Relaxed crystal structures

Ba4Nb2O9 (P63/m), relaxed in HSE06:
{"group": "P6_3/m", "cell": {"a": 6.082, "c": 16.51}, "sites": [["Ba", "2a", 0, 0, 0.25], ["Ba", "2b", 0, 0, 0], ["Ba", "4f", "1/3", "2/3", 0.1361], ["Nb", "4f", "1/3", "2/3", 0.6591], ["O", "6h", 0.471, 0.0454, 0.25], ["O", "12i", 0.1085, 0.3581, 0.6086]]}

Ba4Nb2O9 (P321), relaxed in HSE06:
{"group": "P321", "cell": {"a": 10.274, "c": 8.47}, "sites": [["Ba", "6g", 0.0192, 0.6731, 0.258], ["Ba", "3f", 0.3151, 0, 0.5], ["Ba", "3e", 0.3393, 0, 0], ["Nb", "2d", "1/3", "2/3", 0.0738], ["Nb", "2d", "1/3", "2/3", 0.4324], ["Nb", "2c", 0, 0, 0.3224], ["O", "6g", 0.5066, 0.8216, 0.9772], ["O", "6g", 0.177, 0.5239, 0.2518], ["O", "6g", 0.1776, 0.6813, 0.5279], ["O", "6g", 0.1713, 0.0103, 0.2276], ["O", "3f", 0.8543, 0, 0.5]]}

Sc2In4O9 (P-3c1), relaxed in HSE06:
{"group": "P-3c1", "cell": {"a": 5.428, "c": 14.52}, "sites": [["Sc", "4c", 0, 0, 0.145], ["In", "4d", "1/3", "2/3", 0.0232], ["In", "4d", "1/3", "2/3", 0.3098], ["O", "6f", 0.2905, 0, 0.25], ["O", "12g", 0.0355, 0.3605, 0.916]]}

Mg4Mo2O9 (C2/c), relaxed in HSE06:
{"group": "C2/c", "cell": {"a": 8.908, "b": 5.112, "c": 13.953, "beta": 90.63}, "sites": [["Mg", "8f", 0.161, 0.0078, 0.4817], ["Mg", "8f", 0.166, 0.0027, 0.69], ["Mo", "8f", 0.0009, 0.4957, 0.6447], ["O", "4e", 0, 0.7906, 0.25], ["O", "8f", 0.024, 0.1697, 0.0826], ["O", "8f", 0.1422, 0.355, 0.249], ["O", "8f", 0.1649, 0.3207, 0.5864], ["O", "8f", 0.1641, 0.3637, 0.9131]]}

Mg4Mo2O9 (P-3c1), no spin, relaxed in HSE06:
{"group": "P-3c1", "cell": {"a": 5.159, "c": 13.532}, "sites": [["Mo", "4c", 0, 0, 0.1558], ["Mg", "4d", "1/3", "2/3", 0.0226], ["Mg", "4d", "1/3", "2/3", 0.3148], ["O", "6f", 0.3104, 0, 0.25], ["O", "12g", 0.0316, 0.3349, 0.9123]]}
